Relaxed structures: Fm-3m Li2Te(110) on I-42d CuGaS2(110)

4 cells of Li2Te(110) on 3 of CuGaS2(110), with [001] along [1-11]; the film is strained by +0.2% and −1.2% in the plane and +0.4% along its normal. The learned potential PET-MAD placed the film on the substrate, for up to three pairs of terminations. DFT then relaxed up to 6 Å on each side of the interface, with the rest of the substrate held and the rest of the film rigid, and the same atoms of each slab alone.

The interface (36 Cu, 36 Ga, 64 Li, 72 S and 32 Te atoms), relaxed in r2SCAN+rVV10:
240
Lattice="6.4373 0 0 0.2435 18.2918 0 0 0 53.76" pbc="T T F"
S 3.248 2.337 7.264
S 1.183 8.434 7.264
S 5.556 14.531 7.264
S 5.389 5.406 7.589
S 3.324 11.504 7.589
S 1.26 17.601 7.589
Ga 2.929 0.373 8.109
Cu 5.068 3.237 8.118
Ga 0.864 6.47 8.109
Cu 3.003 9.334 8.118
Ga 5.237 12.568 8.109
Cu 0.939 15.431 8.118
Cu 2.353 2.87 9.286
Cu 0.289 8.968 9.286
Cu 4.661 15.065 9.286
S 0.088 2.283 9.496
S 2.195 5.25 9.464
Ga 4.312 6.092 9.461
S 4.461 8.38 9.496
S 6.568 11.347 9.464
Ga 2.247 12.189 9.461
S 2.397 14.477 9.496
S 4.503 17.445 9.464
Ga 6.62 18.287 9.461
S 3.263 2.287 11.33
Ga 5.424 3.061 11.34
S 5.42 5.346 11.348
Cu 1.143 6.093 11.325
S 1.199 8.384 11.33
Ga 3.359 9.158 11.34
S 3.355 11.443 11.348
Cu 5.516 12.19 11.325
S 5.572 14.482 11.33
Ga 1.295 15.255 11.34
S 1.29 17.541 11.348
Cu 3.451 18.287 11.325
Cu 0 0 13.216
S 6.467 2.285 13.218
Ga 2.186 3.049 13.216
S 2.218 5.337 13.214
Cu 4.373 6.097 13.216
S 4.402 8.382 13.218
Ga 0.122 9.146 13.216
S 0.153 11.434 13.214
Cu 2.308 12.194 13.216
S 2.337 14.48 13.218
Ga 4.495 15.243 13.216
S 4.526 17.531 13.214
Ga 3.219 0 15.092
S 3.25 2.288 15.094
Cu 5.405 3.049 15.092
S 5.434 5.334 15.09
Ga 1.154 6.097 15.092
S 1.185 8.385 15.094
Cu 3.34 9.146 15.092
S 3.37 11.431 15.09
Ga 5.527 12.194 15.092
S 5.558 14.482 15.094
Cu 1.276 15.243 15.092
S 1.305 17.528 15.09
Ga 0 0 16.968
S 0.031 2.288 16.966
Cu 2.186 3.049 16.968
S 2.216 5.334 16.97
Ga 4.373 6.097 16.968
S 4.404 8.385 16.966
Cu 0.122 9.146 16.968
S 6.588 11.431 16.97
Ga 2.308 12.194 16.968
S 2.34 14.482 16.966
Cu 4.495 15.243 16.968
S 4.524 17.528 16.97
Cu 3.219 0 18.844
S 3.248 2.285 18.842
Ga 5.405 3.049 18.844
S 5.436 5.337 18.845
Cu 1.154 6.097 18.844
S 1.183 8.382 18.842
Ga 3.34 9.146 18.844
S 3.372 11.434 18.845
Cu 5.527 12.194 18.844
S 5.556 14.48 18.842
Ga 1.276 15.243 18.844
S 1.307 17.531 18.845
Cu 0 0 20.719
S 6.467 2.285 20.721
Ga 2.186 3.049 20.719
S 2.218 5.337 20.718
Cu 4.373 6.097 20.719
S 4.402 8.382 20.721
Ga 0.122 9.146 20.719
S 0.153 11.434 20.718
Cu 2.308 12.194 20.719
S 2.337 14.48 20.721
Ga 4.495 15.243 20.719
S 4.526 17.531 20.718
Ga 3.219 0 22.595
S 3.25 2.288 22.597
Cu 5.405 3.049 22.595
S 5.434 5.334 22.593
Ga 1.154 6.097 22.595
S 1.185 8.385 22.597
Cu 3.34 9.146 22.595
S 3.37 11.431 22.593
Ga 5.527 12.194 22.595
S 5.558 14.482 22.597
Cu 1.276 15.243 22.595
S 1.305 17.528 22.593
S 4.432 8.36 24.401
S 4.543 17.481 24.431
Ga 6.433 0.007 24.452
S 0.041 2.295 24.471
Cu 2.184 3.072 24.456
S 2.197 5.346 24.477
Ga 4.374 6.063 24.501
Cu 0.133 9.157 24.491
S 0.186 11.456 24.483
Ga 2.344 12.233 24.468
S 2.316 14.504 24.477
Cu 4.51 15.183 24.537
Cu 3.239 0.043 26.236
Ga 3.326 9.178 26.222
S 3.294 2.303 26.279
S 1.248 8.275 26.295
S 3.454 11.445 26.303
S 1.332 17.487 26.3
Ga 5.457 3.04 26.389
S 5.361 5.333 26.442
Cu 1.113 5.955 26.379
Ga 1.189 15.177 26.361
S 5.483 14.404 26.471
Cu 5.677 12.051 26.558
Ga 6.274 9.64 27.379
Cu 6.083 0.178 27.665
S 4.489 8.435 28.002
Ga 2.298 3.038 28.191
Cu 4.095 6.108 28.206
S 2.246 14.443 28.224
Ga 4.315 15.416 28.223
S 4.36 17.644 28.183
S 0.105 2.276 28.276
S 1.972 5.244 28.342
Cu 2.582 12.129 28.302
S 0.409 11.464 28.441
Li 5.711 4.159 30.103
Li 2.782 17.804 30.189
Li 5.797 12.858 30.262
Li 5.564 18.085 30.348
Te 3.568 2.168 30.41
Li 5.435 9.035 30.468
Te 3.716 11.184 30.524
Li 2.431 4.694 30.647
Li 2.587 8.709 30.554
Li 2.508 13.566 30.647
Te 4.307 6.547 30.826
Te 4.515 15.383 30.845
Te 0.94 18.049 32.589
Li 5.502 2.096 32.74
Te 0.792 8.912 32.723
Li 2.222 2.058 32.791
Te 0.718 4.301 32.777
Li 2.413 6.599 32.828
Li 2.365 11.16 32.849
Li 5.548 11.197 32.753
Te 0.863 13.413 32.81
Li 2.511 15.701 32.782
Li 5.769 6.614 32.979
Li 5.971 15.749 33.018
Te 3.925 2.029 35.072
Li 2.343 4.32 35.072
Li 5.566 4.311 35.074
Te 3.986 6.602 35.072
Li 2.404 8.893 35.072
Li 5.627 8.883 35.074
Te 4.047 11.175 35.072
Li 2.465 13.466 35.072
Li 5.688 13.456 35.074
Te 4.107 15.748 35.072
Li 2.526 18.038 35.072
Li 5.749 18.029 35.074
Li 2.317 2.024 37.375
Li 5.532 2.033 37.374
Te 0.737 4.315 37.374
Li 2.378 6.597 37.375
Li 5.593 6.606 37.374
Te 0.797 8.888 37.374
Li 2.439 11.17 37.375
Li 5.653 11.179 37.374
Te 0.858 13.461 37.374
Li 2.5 15.743 37.375
Li 5.714 15.752 37.374
Te 0.919 18.034 37.374
Te 3.925 2.029 39.675
Li 2.343 4.32 39.675
Li 5.566 4.311 39.676
Te 3.986 6.602 39.675
Li 2.404 8.893 39.675
Li 5.627 8.883 39.676
Te 4.047 11.175 39.675
Li 2.465 13.466 39.675
Li 5.688 13.456 39.676
Te 4.107 15.748 39.675
Li 2.526 18.038 39.675
Li 5.749 18.029 39.676
Li 2.317 2.024 41.978
Li 5.532 2.033 41.977
Te 0.737 4.315 41.977
Li 2.378 6.597 41.978
Li 5.593 6.606 41.977
Te 0.797 8.888 41.977
Li 2.439 11.17 41.978
Li 5.653 11.179 41.977
Te 0.858 13.461 41.977
Li 2.5 15.743 41.978
Li 5.714 15.752 41.977
Te 0.919 18.034 41.977
Te 3.922 2.028 44.286
Li 2.309 4.321 44.28
Li 5.588 4.306 44.274
Te 3.983 6.6 44.286
Li 2.369 8.894 44.28
Li 5.649 8.88 44.274
Te 4.044 11.174 44.286
Li 2.43 13.467 44.28
Li 5.71 13.452 44.274
Te 4.105 15.746 44.286
Li 2.491 18.04 44.28
Li 5.771 18.025 44.274
Li 2.131 2.014 46.386
Li 5.711 2.042 46.383
Li 2.192 6.587 46.386
Li 5.772 6.615 46.383
Li 2.253 11.16 46.386
Li 5.833 11.188 46.383
Li 2.313 15.733 46.386
Li 5.894 15.761 46.383
Te 0.732 4.314 46.564
Te 0.792 8.887 46.564
Te 0.853 13.46 46.564
Te 0.914 18.033 46.564

The strained slab of Fm-3m Li2Te(110) alone (64 Li and 32 Te atoms), relaxed in r2SCAN+rVV10:
96
Lattice="6.4373 0 0 0.2435 18.2918 0 0 0 30.24" pbc="T T F"
Te 3.928 2.032 7.085
Te 3.984 6.604 7.084
Te 4.053 11.176 7.086
Te 4.108 15.748 7.081
Li 2.531 4.335 7.272
Li 5.388 4.305 7.261
Li 2.59 8.909 7.266
Li 5.444 8.874 7.27
Li 2.658 13.475 7.272
Li 5.514 13.452 7.258
Li 5.566 18.021 7.267
Li 2.712 18.057 7.265
Li 2.347 2.023 9.368
Li 5.508 2.04 9.366
Te 0.74 4.319 9.36
Li 2.408 6.598 9.371
Li 5.568 6.609 9.364
Te 0.801 8.891 9.36
Li 2.475 11.168 9.37
Li 5.632 11.186 9.367
Te 0.862 13.467 9.36
Li 2.531 15.743 9.368
Li 5.688 15.758 9.364
Te 0.922 18.037 9.359
Te 3.93 2.033 11.668
Li 2.349 4.324 11.668
Li 5.572 4.314 11.669
Te 3.991 6.606 11.668
Li 2.41 8.896 11.668
Li 5.633 8.887 11.669
Te 4.052 11.178 11.668
Li 2.471 13.47 11.668
Li 5.694 13.46 11.669
Te 4.113 15.752 11.668
Li 2.532 18.042 11.668
Li 5.755 18.033 11.669
Li 2.323 2.028 13.971
Li 5.537 2.037 13.97
Te 0.742 4.319 13.97
Li 2.384 6.601 13.971
Li 5.598 6.61 13.97
Te 0.803 8.892 13.97
Li 2.445 11.174 13.971
Li 5.659 11.183 13.97
Te 0.864 13.465 13.97
Li 2.506 15.747 13.971
Li 5.72 15.756 13.97
Te 0.925 18.038 13.97
Te 3.93 2.033 16.271
Li 2.349 4.324 16.271
Li 5.572 4.314 16.272
Te 3.991 6.606 16.271
Li 2.41 8.896 16.271
Li 5.633 8.887 16.272
Te 4.052 11.178 16.271
Li 2.471 13.47 16.271
Li 5.694 13.46 16.272
Te 4.113 15.752 16.271
Li 2.532 18.042 16.271
Li 5.755 18.033 16.272
Li 2.323 2.028 18.573
Li 5.537 2.037 18.572
Te 0.742 4.319 18.572
Li 2.384 6.601 18.573
Li 5.598 6.61 18.572
Te 0.803 8.892 18.572
Li 2.445 11.174 18.573
Li 5.659 11.183 18.572
Te 0.864 13.465 18.572
Li 2.506 15.747 18.573
Li 5.72 15.756 18.572
Te 0.925 18.038 18.572
Te 3.928 2.031 20.882
Li 2.314 4.325 20.876
Li 5.594 4.31 20.87
Te 3.989 6.604 20.882
Li 2.375 8.898 20.876
Li 5.655 8.883 20.87
Te 4.05 11.177 20.882
Li 2.436 13.471 20.876
Li 5.716 13.456 20.87
Te 4.111 15.75 20.882
Li 2.497 18.044 20.876
Li 5.776 18.029 20.87
Li 2.136 2.018 22.982
Li 5.716 2.046 22.978
Li 2.197 6.591 22.982
Li 5.777 6.619 22.978
Li 2.258 11.164 22.982
Li 5.838 11.192 22.978
Li 2.319 15.737 22.982
Li 5.899 15.765 22.978
Te 0.737 4.318 23.159
Te 0.798 8.891 23.159
Te 0.859 13.464 23.159
Te 0.92 18.037 23.159
